Relaxed structures: Pnma CaTiO3(010) on P-3m1 BaMg2As2(0001)

3 cells of CaTiO3(010) on 5 of BaMg2As2(0001), with [101] along [1-100]; the film is strained by +1.4% and −2.7% in the plane and +0.5% along its normal. The learned potential PET-MAD placed the film on the substrate, for up to three pairs of terminations. DFT then relaxed up to 6 Å on each side of the interface, with the rest of the substrate held and the rest of the film rigid, and the same atoms of each slab alone.

The interface (30 As, 15 Ba, 30 Ca, 30 Mg, 90 O and 30 Ti atoms), relaxed in r2SCAN+rVV10:
225
Lattice="0 7.7389 0 -11.1701 -3.8694 0 0 0 53.76" pbc="T T F"
Mg -8.941 -2.578 6.767
Mg -6.707 1.292 6.767
Mg -2.239 1.292 6.767
Mg -4.473 5.161 6.767
Mg -0.004 5.161 6.767
As -6.705 -1.29 7.343
As -8.939 2.58 7.343
As -4.471 2.58 7.343
As -0.003 2.58 7.343
As -2.237 6.449 7.343
Ba -11.168 -3.865 9.541
Ba -8.934 0.005 9.541
Ba -4.466 0.005 9.541
Ba -6.7 3.874 9.541
Ba -2.232 3.874 9.541
As -8.936 -2.58 11.647
As -6.702 1.29 11.647
As -2.234 1.29 11.647
As -4.468 5.159 11.647
As 0 5.159 11.647
Mg -6.702 -1.29 12.445
Mg -8.936 2.58 12.445
Mg -4.468 2.58 12.445
Mg 0 2.58 12.445
Mg -2.234 6.449 12.445
Mg -8.936 -2.58 14.342
Mg -6.702 1.29 14.342
Mg -2.234 1.29 14.342
Mg -4.468 5.159 14.342
Mg 0 5.159 14.342
As -6.702 -1.29 15.141
As -8.936 2.58 15.141
As -4.468 2.58 15.141
As 0 2.58 15.141
As -2.234 6.449 15.141
Ba -8.936 0 17.258
Ba -4.468 0 17.258
Ba 0 0 17.258
Ba -6.702 3.869 17.258
Ba -2.234 3.869 17.258
As -8.936 -2.58 19.375
As -6.702 1.29 19.375
As -2.234 1.29 19.375
As -4.468 5.159 19.375
As 0 5.159 19.375
Mg -6.702 -1.29 20.174
Mg -8.936 2.58 20.174
Mg -4.468 2.58 20.174
Mg 0 2.58 20.174
Mg -2.234 6.449 20.174
Mg -8.936 -2.58 22.071
Mg -6.702 1.29 22.071
Mg -2.234 1.29 22.071
Mg -4.468 5.159 22.071
Mg 0 5.159 22.071
As -6.702 -1.29 22.869
As -8.936 2.58 22.869
As -4.468 2.58 22.869
As 0 2.58 22.869
As -2.234 6.449 22.869
Ba -8.919 -0.006 24.924
Ba -0.01 7.731 24.882
Ba -6.76 3.82 24.96
Ba -4.42 -0.076 25.1
Ba -2.234 3.933 25.094
As -10.858 1.358 26.899
As -9.331 -2.5 27.119
As -6.533 1.317 27.111
As -2.162 1.28 27.08
As -4.901 5.08 27.331
Mg -7.141 -1.189 27.825
Mg -0.259 2.91 28.134
Mg -4.36 2.639 28.233
Mg -8.336 2.882 28.296
Mg -0.537 7.17 28.378
O -4.223 0.748 29.571
O -10.115 3.012 29.6
O -2.822 3.039 29.626
O -0.519 4.299 29.639
O -7.785 4.412 29.608
O -6.462 -0.922 29.679
Ti -6.085 0.932 29.733
Ti -2.392 1.193 29.667
Ti -9.564 -2.689 29.773
O -0.397 1.375 29.772
Ti -5.833 4.866 29.785
Ti -9.883 1.111 29.938
O -8.021 1.46 29.932
O -5.636 2.967 29.941
O -1.909 6.79 29.88
Ti -2.291 4.928 30.012
O -9.454 -0.845 30.122
O -4.121 5.19 30.478
O -9.528 -3.061 31.728
Ca -4.069 -0.652 31.743
O -5.926 0.818 31.706
O -2.518 1.23 31.677
O -10.209 1.309 31.734
Ca -0.271 3.006 31.688
Ca -7.697 3.108 31.661
Ca -0.346 7.158 31.709
Ca -7.746 -0.807 31.758
Ca -4.058 3.062 31.752
O -1.985 4.609 31.785
O -6.38 5.08 31.774
O -7.936 1.473 33.335
O -9.463 -0.809 33.37
O -0.444 1.431 33.35
O -5.713 3.026 33.408
O -4.159 5.34 33.355
O -1.979 6.901 33.384
Ti -2.285 1.023 33.644
Ti -6.012 4.9 33.617
Ti -9.751 -2.856 33.67
Ti -9.771 1.019 33.681
Ti -6.094 1.054 33.653
Ti -2.337 4.916 33.698
O -6.367 -0.82 33.897
O -4.179 0.772 33.885
O -10.084 3.047 33.917
O -2.635 3.033 33.906
O -7.9 4.67 34.002
O -0.453 4.668 34.044
O -10.009 -2.457 35.559
Ca -8.028 -1.023 35.559
Ca -4.352 -0.967 35.56
O -9.393 0.881 35.56
O -1.946 0.881 35.56
O -6.286 1.413 35.559
Ca -4.305 2.847 35.559
Ca -8.075 2.903 35.56
Ca -0.629 2.903 35.56
O -5.67 4.751 35.56
O -2.562 5.282 35.559
Ca -0.582 6.716 35.559
O -4.181 0.764 37.142
O -7.904 4.634 37.142
O -0.457 4.634 37.142
O -6.344 -0.854 37.199
O -10.067 3.015 37.199
O -2.621 3.015 37.199
Ti -9.765 -2.788 37.475
Ti -9.766 1.08 37.474
Ti -6.042 1.082 37.475
Ti -2.319 1.08 37.474
Ti -6.043 4.95 37.474
Ti -2.319 4.951 37.475
O -9.464 -0.853 37.748
O -5.741 3.016 37.748
O -2.018 6.886 37.748
O -7.904 1.399 37.807
O -0.458 1.399 37.807
O -4.181 5.268 37.807
O -9.523 -3.119 39.389
Ca -7.779 -0.69 39.388
Ca -4.012 -0.742 39.389
O -5.8 0.75 39.389
O -10.138 1.279 39.389
O -2.691 1.279 39.389
Ca -7.736 3.128 39.389
Ca -0.289 3.128 39.389
Ca -4.055 3.18 39.388
O -2.076 4.619 39.389
O -6.415 5.148 39.389
Ca -0.332 7.049 39.388
O -9.464 -0.853 41.028
O -7.904 1.4 40.972
O -0.458 1.4 40.972
O -5.741 3.016 41.028
O -4.181 5.27 40.972
O -2.018 6.886 41.028
Ti -9.767 -2.788 41.303
Ti -9.766 1.078 41.305
Ti -6.044 1.081 41.303
Ti -2.319 1.078 41.305
Ti -6.043 4.948 41.305
Ti -2.32 4.951 41.303
O -6.343 -0.854 41.579
O -4.18 0.764 41.636
O -10.067 3.015 41.579
O -2.62 3.015 41.579
O -7.904 4.634 41.636
O -0.457 4.634 41.636
O -9.995 -2.464 43.201
Ca -8.034 -0.99 43.175
Ca -4.339 -0.974 43.175
O -9.412 0.888 43.198
O -1.966 0.888 43.198
O -6.271 1.406 43.201
Ca -8.062 2.895 43.175
Ca -4.31 2.879 43.175
Ca -0.616 2.895 43.175
O -5.689 4.757 43.198
O -2.548 5.275 43.201
Ca -0.587 6.749 43.175
O -4.189 0.676 44.841
O -7.912 4.546 44.841
O -0.465 4.546 44.841
O -6.399 -0.879 44.884
O -10.123 2.99 44.884
O -2.676 2.99 44.884
Ti -9.746 -2.729 45.17
Ti -9.759 1.13 45.159
Ti -6.022 1.141 45.17
Ti -2.313 1.129 45.159
Ti -6.036 4.999 45.159
Ti -2.299 5.01 45.17
O -9.421 -0.871 45.377
O -7.907 1.429 45.405
O -0.46 1.429 45.405
O -5.698 2.998 45.377
O -4.184 5.298 45.405
O -1.975 6.868 45.377
Ca -7.679 -0.745 46.843
Ca -4.089 -0.621 46.811
Ca -3.956 3.124 46.843
Ca -7.812 3.249 46.811
Ca -0.366 3.249 46.811
Ca -0.232 6.993 46.843
O -9.614 -3.111 47.031
O -5.891 0.758 47.031
O -10.089 1.221 47.027
O -2.642 1.221 47.027
O -2.167 4.628 47.031
O -6.365 5.091 47.027

The strained slab of Pnma CaTiO3(010) alone (30 Ca, 90 O and 30 Ti atoms), relaxed in r2SCAN+rVV10:
150
Lattice="0 7.7389 0 -11.1701 -3.8694 0 0 0 30.72" pbc="T T F"
O -4.168 0.788 6.553
O -7.892 4.657 6.553
O -0.445 4.657 6.552
O -6.21 -0.926 6.852
O -9.933 2.944 6.852
O -2.487 2.944 6.852
Ti -9.816 1.161 7.045
Ti -2.369 1.161 7.045
Ti -6.092 5.031 7.045
Ti -9.651 -2.795 7.061
Ti -5.928 1.075 7.061
Ti -2.205 4.944 7.061
O -9.604 -0.949 7.245
O -7.899 1.135 7.178
O -0.452 1.135 7.178
O -5.881 2.92 7.245
O -4.176 5.005 7.178
O -2.158 6.79 7.245
Ca -4.054 -0.871 8.666
Ca -7.778 2.998 8.666
Ca -0.331 2.998 8.666
Ca -7.822 -0.709 8.767
Ca -4.099 3.161 8.767
Ca -0.375 7.03 8.767
O -9.452 -3.111 8.867
O -5.729 0.758 8.867
O -10.166 1.227 8.861
O -2.719 1.228 8.861
O -2.005 4.627 8.867
O -6.443 5.097 8.861
O -7.903 1.397 10.398
O -0.456 1.396 10.398
O -4.18 5.266 10.398
O -9.455 -0.853 10.511
O -5.731 3.017 10.512
O -2.008 6.886 10.511
Ti -9.791 -2.874 10.8
Ti -9.771 0.968 10.777
Ti -6.068 0.995 10.8
Ti -2.324 0.968 10.777
Ti -6.047 4.838 10.777
Ti -2.344 4.864 10.8
O -6.335 -0.845 11.045
O -10.059 3.024 11.045
O -2.612 3.024 11.045
O -4.177 0.795 11.151
O -7.9 4.665 11.151
O -0.453 4.665 11.151
O -10.012 -2.481 12.673
Ca -8.031 -1.047 12.673
Ca -4.355 -0.991 12.674
O -9.396 0.857 12.674
O -1.949 0.857 12.674
O -6.289 1.389 12.673
Ca -4.308 2.822 12.673
Ca -8.079 2.878 12.674
Ca -0.632 2.878 12.674
O -5.673 4.726 12.674
O -2.565 5.258 12.673
Ca -0.585 6.692 12.673
O -6.347 -0.878 14.313
O -4.184 0.74 14.256
O -10.07 2.991 14.313
O -2.624 2.991 14.313
O -7.907 4.609 14.256
O -0.461 4.609 14.256
Ti -9.768 -2.812 14.588
Ti -9.769 1.056 14.588
Ti -6.045 1.058 14.588
Ti -2.322 1.056 14.588
Ti -6.046 4.925 14.588
Ti -2.322 4.927 14.588
O -9.467 -0.878 14.861
O -7.907 1.374 14.92
O -0.461 1.374 14.92
O -5.744 2.992 14.861
O -4.184 5.244 14.92
O -2.021 6.861 14.861
O -9.526 -3.144 16.503
Ca -4.015 -0.766 16.502
Ca -7.782 -0.714 16.501
O -5.803 0.726 16.503
O -10.141 1.254 16.502
O -2.694 1.254 16.502
Ca -7.739 3.103 16.502
Ca -0.292 3.103 16.502
Ca -4.058 3.155 16.501
O -2.079 4.595 16.503
O -6.418 5.124 16.502
Ca -0.335 7.025 16.501
O -9.467 -0.878 18.142
O -7.907 1.376 18.086
O -0.461 1.376 18.086
O -5.744 2.992 18.142
O -4.184 5.245 18.086
O -2.021 6.861 18.142
Ti -9.77 -2.812 18.417
Ti -9.769 1.054 18.418
Ti -6.047 1.057 18.417
Ti -2.322 1.054 18.418
Ti -6.046 4.923 18.418
Ti -2.323 4.926 18.417
O -6.346 -0.878 18.693
O -4.183 0.74 18.75
O -10.07 2.991 18.693
O -2.623 2.991 18.693
O -7.907 4.609 18.75
O -0.46 4.609 18.75
O -9.998 -2.488 20.314
Ca -8.037 -1.014 20.289
Ca -4.342 -0.998 20.289
O -9.415 0.864 20.311
O -1.969 0.864 20.311
O -6.274 1.381 20.314
Ca -8.066 2.871 20.289
Ca -4.313 2.855 20.289
Ca -0.619 2.871 20.289
O -5.692 4.733 20.311
O -2.551 5.25 20.314
Ca -0.59 6.724 20.289
O -6.402 -0.904 21.998
O -4.191 0.652 21.954
O -10.126 2.966 21.998
O -2.679 2.966 21.998
O -7.915 4.521 21.954
O -0.468 4.521 21.954
Ti -9.749 -2.753 22.284
Ti -9.762 1.105 22.273
Ti -6.025 1.116 22.284
Ti -2.316 1.105 22.273
Ti -6.039 4.974 22.273
Ti -2.302 4.986 22.284
O -9.424 -0.895 22.49
O -7.91 1.405 22.518
O -0.463 1.405 22.518
O -5.701 2.974 22.49
O -4.187 5.274 22.518
O -1.978 6.843 22.49
Ca -4.092 -0.645 23.924
Ca -7.815 3.224 23.924
Ca -0.369 3.224 23.924
Ca -7.682 -0.77 23.957
Ca -3.959 3.1 23.957
Ca -0.235 6.969 23.957
O -9.617 -3.136 24.144
O -5.894 0.734 24.144
O -10.092 1.197 24.14
O -2.645 1.197 24.14
O -2.171 4.603 24.144
O -6.368 5.066 24.14

The interface (30 As, 15 Ba, 30 Ca, 30 Mg, 90 O and 30 Ti atoms), relaxed in r2SCAN+rVV10:
225
Lattice="0 7.7389 0 -11.1701 -3.8694 0 0 0 53.76" pbc="T T F"
Mg -8.941 -2.578 6.502
Mg -6.707 1.292 6.502
Mg -2.239 1.292 6.502
Mg -4.473 5.161 6.502
Mg -0.004 5.161 6.502
As -6.705 -1.29 7.079
As -8.939 2.58 7.079
As -4.471 2.58 7.079
As -0.003 2.58 7.079
As -2.237 6.449 7.079
Ba -11.168 -3.865 9.276
Ba -8.934 0.005 9.276
Ba -4.466 0.005 9.276
Ba -6.7 3.874 9.276
Ba -2.232 3.874 9.276
As -8.936 -2.58 11.382
As -6.702 1.29 11.382
As -2.234 1.29 11.382
As -4.468 5.159 11.382
As 0 5.159 11.382
Mg -6.702 -1.29 12.181
Mg -8.936 2.58 12.181
Mg -4.468 2.58 12.181
Mg 0 2.58 12.181
Mg -2.234 6.449 12.181
Mg -8.936 -2.58 14.078
Mg -6.702 1.29 14.078
Mg -2.234 1.29 14.078
Mg -4.468 5.159 14.078
Mg 0 5.159 14.078
As -6.702 -1.29 14.876
As -8.936 2.58 14.876
As -4.468 2.58 14.876
As 0 2.58 14.876
As -2.234 6.449 14.876
Ba -8.936 0 16.994
Ba -4.468 0 16.994
Ba 0 0 16.994
Ba -6.702 3.869 16.994
Ba -2.234 3.869 16.994
As -8.936 -2.58 19.111
As -6.702 1.29 19.111
As -2.234 1.29 19.111
As -4.468 5.159 19.111
As 0 5.159 19.111
Mg -6.702 -1.29 19.909
Mg -8.936 2.58 19.909
Mg -4.468 2.58 19.909
Mg 0 2.58 19.909
Mg -2.234 6.449 19.909
Mg -8.936 -2.58 21.807
Mg -6.702 1.29 21.807
Mg -2.234 1.29 21.807
Mg -4.468 5.159 21.807
Mg 0 5.159 21.807
As -6.702 -1.29 22.605
As -8.936 2.58 22.605
As -4.468 2.58 22.605
As 0 2.58 22.605
As -2.234 6.449 22.605
Ba -6.7 3.884 24.635
Ba -8.95 -0.008 24.655
Ba -0.01 0.018 24.734
Ba -4.434 0.06 24.79
Ba -2.251 3.802 24.807
As -8.723 -2.598 26.781
As -6.955 1.326 26.8
As -0.041 5.087 26.791
As -4.438 5.215 26.872
As -2.122 1.29 27.094
Mg -6.53 -1.153 27.626
Mg -9.259 2.704 27.606
Mg -2.168 6.462 27.635
Mg -10.708 -1.223 27.672
Mg -5.11 2.833 27.709
O -10.077 -1.312 29.635
O -6.49 -1.004 29.619
O -9.73 2.916 29.564
O -2.038 6.426 29.639
O -5.469 2.634 29.656
Ca -8.102 -2.798 29.833
Ca -0.311 0.553 29.798
Ca -7.531 1.114 29.794
Ca -3.699 1.089 29.794
Ca -0.35 4.796 29.83
O -2.438 3.195 29.852
Ca -3.949 4.886 29.853
O -4.125 -0.692 31.191
O -9.299 0.867 31.308
O -7.759 3.157 31.256
O -1.903 0.939 31.356
O -5.608 4.777 31.422
Ti -6.017 -1.025 31.501
Ti -9.818 -1.076 31.566
Ti -9.611 2.699 31.57
Ti -2.211 2.841 31.612
Ti -5.879 2.907 31.552
O -0.407 3.406 31.606
Ti -2.293 6.659 31.633
O -0.35 6.397 31.75
O -9.997 -2.988 31.754
O -7.894 -1.391 31.819
O -6.273 0.883 31.758
O -4.074 2.506 31.985
O -2.613 4.854 31.956
O -5.66 -1.201 33.484
O -9.901 -0.743 33.524
O -2.469 -0.661 33.498
Ca -7.926 0.679 33.493
Ca -4.307 0.796 33.527
Ca -0.504 0.752 33.515
O -9.315 2.618 33.473
O -6.206 3.138 33.51
Ca -7.982 4.666 33.492
O -1.873 2.626 33.587
Ca -4.274 4.613 33.57
Ca -0.544 4.633 33.573
O -9.992 -2.973 35.146
O -7.829 -1.355 35.089
O -6.269 0.896 35.146
O -4.106 2.515 35.089
O -2.545 4.766 35.146
O -0.382 6.384 35.089
Ti -9.69 -1.037 35.421
Ti -5.967 -1.039 35.421
Ti -9.691 2.83 35.421
Ti -5.967 2.832 35.421
Ti -2.244 2.83 35.421
Ti -2.244 6.702 35.421
O -9.389 0.897 35.694
O -1.943 0.897 35.694
O -5.666 4.766 35.694
O -4.106 -0.72 35.753
O -7.829 3.149 35.753
O -0.383 3.149 35.753
O -9.448 -1.369 37.335
O -6.34 -0.84 37.335
Ca -3.937 1.009 37.335
Ca -7.703 1.061 37.334
Ca -0.257 1.061 37.334
O -5.725 2.5 37.335
O -10.063 3.029 37.335
O -2.616 3.029 37.335
Ca -7.66 4.878 37.335
Ca -3.98 4.93 37.334
Ca -0.214 4.878 37.335
O -2.001 6.37 37.335
O -4.106 -0.719 38.919
O -7.829 3.151 38.919
O -0.383 3.151 38.919
O -9.389 0.897 38.975
O -1.942 0.897 38.975
O -5.666 4.766 38.975
Ti -9.692 -1.038 39.25
Ti -5.969 2.832 39.25
Ti -2.245 6.701 39.25
Ti -5.967 -1.041 39.251
Ti -9.691 2.829 39.251
Ti -2.244 2.829 39.251
O -9.992 -2.973 39.526
O -6.268 0.896 39.526
O -2.545 4.766 39.526
O -7.829 -1.355 39.583
O -4.105 2.515 39.583
O -0.382 6.384 39.583
O -5.595 -1.238 41.165
O -9.934 -0.706 41.164
O -2.487 -0.706 41.164
Ca -7.953 0.728 41.164
Ca -0.507 0.728 41.164
Ca -4.277 0.784 41.165
O -9.318 2.632 41.165
O -1.871 2.632 41.165
O -6.21 3.163 41.164
Ca -4.23 4.597 41.164
Ca -8 4.653 41.165
Ca -0.554 4.653 41.165
O -7.821 -1.302 42.693
O -4.098 2.568 42.693
O -0.375 6.437 42.693
O -9.982 -2.938 42.788
O -6.258 0.931 42.788
O -2.535 4.801 42.788
Ti -9.72 -1.099 43.03
Ti -5.971 -1.128 43.05
Ti -9.695 2.742 43.05
Ti -2.248 2.742 43.05
Ti -5.996 2.77 43.03
Ti -2.273 6.639 43.03
O -9.377 0.922 43.323
O -1.93 0.922 43.323
O -5.653 4.792 43.323
O -4.101 -0.693 43.425
O -7.825 3.177 43.425
O -0.378 3.177 43.425
O -9.389 -1.353 44.962
O -6.359 -0.866 44.969
O -5.666 2.516 44.962
O -10.082 3.004 44.969
O -2.636 3.004 44.969
O -1.942 6.386 44.962
Ca -7.746 1.068 45.063
Ca -0.299 1.068 45.063
Ca -4.022 4.938 45.063
Ca -3.966 0.913 45.151
Ca -7.689 4.782 45.151
Ca -0.242 4.782 45.151
O -9.516 0.822 46.592
O -2.069 0.822 46.592
O -5.793 4.691 46.592
O -4.101 -0.946 46.658
O -7.824 2.924 46.658
O -0.377 2.924 46.658
Ti -9.575 -1.019 46.767
Ti -6.013 -0.924 46.784
Ti -9.737 2.945 46.784
Ti -5.852 2.85 46.767
Ti -2.29 2.945 46.784
Ti -2.129 6.72 46.767
O -9.883 -3.021 46.999
O -6.159 0.848 46.999
O -2.436 4.718 46.999
O -7.814 -1.328 47.261
O -4.091 2.541 47.261
O -0.368 6.411 47.261

The strained slab of Pnma CaTiO3(010) alone (30 Ca, 90 O and 30 Ti atoms), relaxed in r2SCAN+rVV10:
150
Lattice="0 7.7389 0 -11.1701 -3.8694 0 0 0 30.72" pbc="T T F"
O -9.536 -1.355 6.569
O -6.289 -0.891 6.574
O -5.815 2.51 6.569
O -10.013 2.982 6.574
O -2.567 2.981 6.574
O -2.089 6.381 6.569
Ca -7.599 1.009 6.756
Ca -0.151 1.013 6.756
Ca -4.014 1.138 6.79
Ca -3.875 4.884 6.756
Ca -7.738 5.008 6.791
Ca -0.29 5.008 6.79
O -4.106 -0.671 8.2
O -9.329 0.887 8.227
O -1.882 0.887 8.226
O -7.83 3.199 8.202
O -0.383 3.199 8.2
O -5.605 4.755 8.227
Ti -9.671 -0.97 8.436
Ti -5.959 -0.984 8.447
Ti -9.682 2.885 8.446
Ti -5.947 2.9 8.434
Ti -2.236 2.886 8.446
Ti -2.223 6.77 8.434
O -10.054 -2.993 8.722
O -6.331 0.874 8.723
O -2.608 4.745 8.723
O -7.835 -1.444 8.762
O -4.112 2.425 8.762
O -0.388 6.295 8.762
O -5.614 -1.228 10.401
O -9.921 -0.711 10.396
O -2.474 -0.711 10.396
Ca -7.964 0.763 10.434
Ca -4.273 0.781 10.434
Ca -0.517 0.761 10.433
O -9.338 2.642 10.401
O -1.891 2.642 10.401
O -6.198 3.157 10.396
Ca -7.996 4.65 10.433
Ca -4.241 4.629 10.433
Ca -0.551 4.651 10.433
O -9.992 -2.967 12.028
O -7.829 -1.349 11.971
O -6.269 0.902 12.028
O -4.106 2.521 11.971
O -2.546 4.771 12.028
O -0.383 6.39 11.971
Ti -9.69 -1.031 12.303
Ti -5.968 -1.033 12.303
Ti -9.691 2.836 12.303
Ti -5.967 2.838 12.303
Ti -2.244 2.836 12.303
Ti -2.244 6.707 12.303
O -4.106 -0.714 12.635
O -9.389 0.903 12.576
O -1.943 0.903 12.576
O -7.829 3.155 12.635
O -0.383 3.155 12.635
O -5.666 4.772 12.576
O -9.448 -1.363 14.218
O -6.34 -0.835 14.217
Ca -3.937 1.015 14.217
Ca -7.704 1.067 14.216
Ca -0.257 1.067 14.216
O -5.725 2.506 14.218
O -10.063 3.035 14.217
O -2.616 3.035 14.217
Ca -7.661 4.884 14.217
Ca -3.98 4.936 14.216
Ca -0.214 4.884 14.217
O -2.001 6.375 14.218
O -4.106 -0.713 15.801
O -7.829 3.156 15.801
O -0.383 3.157 15.801
O -9.389 0.903 15.857
O -1.942 0.903 15.857
O -5.666 4.772 15.857
Ti -9.692 -1.032 16.132
Ti -5.968 -1.035 16.134
Ti -9.691 2.834 16.134
Ti -5.969 2.838 16.132
Ti -2.244 2.834 16.134
Ti -2.245 6.707 16.132
O -9.992 -2.967 16.408
O -6.268 0.902 16.408
O -2.545 4.772 16.408
O -7.829 -1.349 16.465
O -4.105 2.52 16.465
O -0.382 6.39 16.465
O -5.595 -1.232 18.047
O -9.934 -0.7 18.046
O -2.487 -0.7 18.046
Ca -7.953 0.733 18.046
Ca -0.507 0.733 18.046
Ca -4.277 0.789 18.047
O -9.318 2.637 18.047
O -1.871 2.637 18.047
O -6.21 3.169 18.046
Ca -4.23 4.603 18.046
Ca -8.001 4.659 18.047
Ca -0.554 4.659 18.047
O -7.821 -1.296 19.575
O -4.098 2.573 19.575
O -0.375 6.443 19.575
O -9.982 -2.933 19.67
O -6.258 0.937 19.67
O -2.535 4.806 19.67
Ti -9.72 -1.094 19.913
Ti -5.971 -1.122 19.932
Ti -9.695 2.748 19.932
Ti -2.248 2.748 19.932
Ti -5.997 2.776 19.913
Ti -2.273 6.645 19.913
O -9.377 0.928 20.205
O -1.93 0.928 20.205
O -5.653 4.798 20.205
O -4.101 -0.687 20.308
O -7.825 3.183 20.308
O -0.378 3.183 20.308
O -9.389 -1.348 21.844
O -5.666 2.522 21.844
O -1.942 6.391 21.844
O -6.359 -0.86 21.851
Ca -7.746 1.074 21.945
Ca -0.299 1.074 21.945
O -10.083 3.009 21.851
O -2.636 3.009 21.851
Ca -4.022 4.943 21.945
Ca -3.966 0.918 22.033
Ca -7.689 4.788 22.033
Ca -0.243 4.788 22.033
O -4.101 -0.94 23.54
O -9.516 0.827 23.474
O -2.07 0.827 23.474
O -7.824 2.929 23.54
O -0.377 2.929 23.54
O -5.793 4.697 23.474
Ti -9.575 -1.013 23.649
Ti -5.852 2.856 23.649
Ti -2.129 6.725 23.649
Ti -6.014 -0.918 23.667
Ti -9.737 2.951 23.667
Ti -2.29 2.951 23.667
O -9.883 -3.015 23.882
O -6.159 0.854 23.882
O -2.436 4.724 23.882
O -7.815 -1.323 24.144
O -4.091 2.547 24.144
O -0.368 6.416 24.144
